Relaxed structures from a DFT study of the aqueous oxidation of the Si-Si bond of Si(OH)-Si at a corner of a ten-atom cage cut from silicon and capped with H, as on a (111) face (a cluster model of silicon) by peracetic acid; 3 further explicit waters, multistep oxidation

They can include metastable forms and fragments. Learned potentials proposed many of the starting structures.

The reactants' complex (2 C, 26 H, 7 O and 10 Si atoms, singlet), relaxed in B3LYP-D4 in a continuum of water:
45
pbc="F F F"
O -2.297 0.599 -0.133
Si -1.084 -0.532 0.079
Si 0.308 -0.678 -1.813
Si 2.051 -2.2 -1.415
Si 3.276 -1.516 0.467
Si 1.877 -1.461 2.351
Si 0.966 -3.594 2.709
Si -0.285 -4.244 0.833
Si 1.145 -4.329 -1.025
Si -1.992 -2.677 0.438
Si 0.122 0.059 2.006
O -0.914 4.651 0.396
O 0.364 4.056 0.629
C 0.875 3.445 -0.463
C 2.241 2.902 -0.181
O 0.286 3.364 -1.522
O -3.151 1.245 -2.541
O -2.303 3.825 -2.418
O -2.588 2.877 1.283
H -1.55 3.946 0.764
H -0.504 -1.149 -2.972
H 0.873 0.649 -2.169
H 2.948 -2.246 -2.607
H 3.863 -0.169 0.229
H 4.398 -2.467 0.708
H 2.663 -1.043 3.548
H 2.058 -4.579 2.95
H 0.097 -3.57 3.919
H -0.884 -5.59 1.071
H 2.24 -5.307 -0.774
H 0.393 -4.783 -2.228
H -2.917 -2.646 1.607
H -2.786 -3.099 -0.751
H -0.799 0.018 3.178
H 0.651 1.443 1.897
H -2.63 0.784 -1.062
H 2.568 3.116 0.843
H 2.219 1.814 -0.347
H 2.943 3.342 -0.905
H -2.849 2.19 -2.567
H -2.662 0.799 -3.25
H -2.867 4.309 -1.796
H -1.427 3.768 -1.973
H -2.448 2.655 2.216
H -2.489 2.023 0.789

The products' complex (2 C, 26 H, 7 O and 10 Si atoms, singlet), relaxed in B3LYP-D4 in a continuum of water:
45
pbc="F F F"
O -1.186 0.438 -2.154
Si -0.638 -0.386 -0.824
Si 1.362 -1.544 -1.308
Si 1.985 -3.017 0.416
Si 0.167 -4.342 1.089
Si -1.599 -2.968 1.797
Si -0.918 -1.54 3.538
Si 1.097 -0.406 3.111
Si 2.747 -1.874 2.319
Si 0.76 1.256 1.488
Si -2.37 -1.776 -0.071
O -0.367 0.714 0.391
O 1.188 3.455 -1.469
C 1.627 2.565 -2.331
C 3.116 2.389 -2.323
O 0.874 1.917 -3.064
O -3.792 1.392 -1.99
O -2.731 2.493 0.319
O -1.332 4.016 -1.464
H -0.545 1.071 -2.566
H 2.469 -0.587 -1.577
H 1.124 -2.341 -2.543
H 3.08 -3.896 -0.089
H 0.603 -5.236 2.198
H -0.3 -5.199 -0.036
H -2.71 -3.819 2.318
H -1.995 -0.55 3.817
H -0.737 -2.367 4.764
H 1.571 0.24 4.369
H 3.096 -2.873 3.368
H 3.976 -1.096 1.998
H 0.218 2.508 2.07
H 2.027 1.556 0.777
H -3.553 -0.947 0.287
H -2.766 -2.736 -1.137
H -1.845 3.497 -0.788
H 3.616 3.367 -2.373
H 3.4 1.918 -1.368
H 3.434 1.748 -3.154
H -2.901 1.018 -2.178
H -3.256 2.057 -0.393
H -2.027 1.852 0.525
H -4.382 0.624 -1.947
H -1.763 3.818 -2.31
H 0.176 3.589 -1.504

An intermediate (2 C, 26 H, 7 O and 10 Si atoms, singlet), relaxed in B3LYP-D4 in a continuum of water:
45
pbc="F F F"
O -1.739 -0.678 2.065
Si -0.52 -0.037 1.028
Si 1.72 -0.686 1.381
Si 3.27 0.724 0.315
Si 2.586 1.239 -1.868
Si 0.564 2.428 -1.834
Si 0.806 4.345 -0.507
Si 1.278 3.64 1.678
Si 3.419 2.69 1.582
Si -0.297 2.032 2.38
Si -1.175 1.153 -0.9
O -0.882 -1.742 0.118
O -0.037 -1.783 -1.032
C -0.637 -2.284 -2.12
C 0.287 -2.258 -3.299
O -1.786 -2.69 -2.138
O -1.094 -4.134 1.334
O -4.052 -2.469 -0.592
O -3.219 -2.75 1.797
H -1.933 -0.174 2.869
H 2.012 -2.093 0.985
H 2.008 -0.599 2.845
H 4.603 0.052 0.264
H 3.633 2.069 -2.531
H 2.44 -0.008 -2.668
H 0.202 2.817 -3.23
H 1.895 5.224 -1.021
H -0.461 5.13 -0.552
H 1.301 4.825 2.588
H 4.391 3.646 0.979
H 3.914 2.352 2.948
H -1.591 2.787 2.487
H 0.065 1.745 3.81
H -1.765 0.31 -1.979
H -2.246 2.118 -0.507
H -3.624 -2.636 0.85
H 0.011 -1.391 -3.921
H 0.139 -3.171 -3.892
H 1.336 -2.155 -2.996
H -0.834 -3.326 0.817
H -1.181 -4.846 0.681
H -3.212 -2.481 -1.111
H -4.432 -1.588 -0.737
H -2.488 -3.454 1.685
H -2.676 -1.891 1.947

A reactant or product on its own (16 H, 2 O and 10 Si atoms, singlet), relaxed in B3LYP-D4 in a continuum of water:
28
pbc="F F F"
O 0.036 -3.682 1.45
Si 0.077 -2.15 0.814
O -0.731 -2.138 -0.616
Si -1.588 -1.545 -1.892
Si -1.206 0.76 -2.095
Si -2.114 1.897 -0.253
Si -0.932 1.471 1.73
Si 1.309 2.097 1.418
Si 2.274 0.816 -0.296
Si 1.097 1.179 -2.296
Si 2.273 -1.441 0.353
Si -1.043 -0.787 2.366
H 0.562 -4.381 1.029
H -1.15 -2.266 -3.115
H -3.031 -1.828 -1.675
H -1.893 1.228 -3.336
H -3.543 1.507 -0.09
H -2.07 3.363 -0.516
H -1.529 2.302 2.816
H 2.072 1.9 2.682
H 1.374 3.543 1.064
H 3.684 1.258 -0.505
H 1.292 2.601 -2.695
H 1.661 0.324 -3.379
H 3.119 -1.584 1.572
H 2.86 -2.29 -0.723
H -2.465 -1.218 2.489
H -0.393 -0.935 3.698
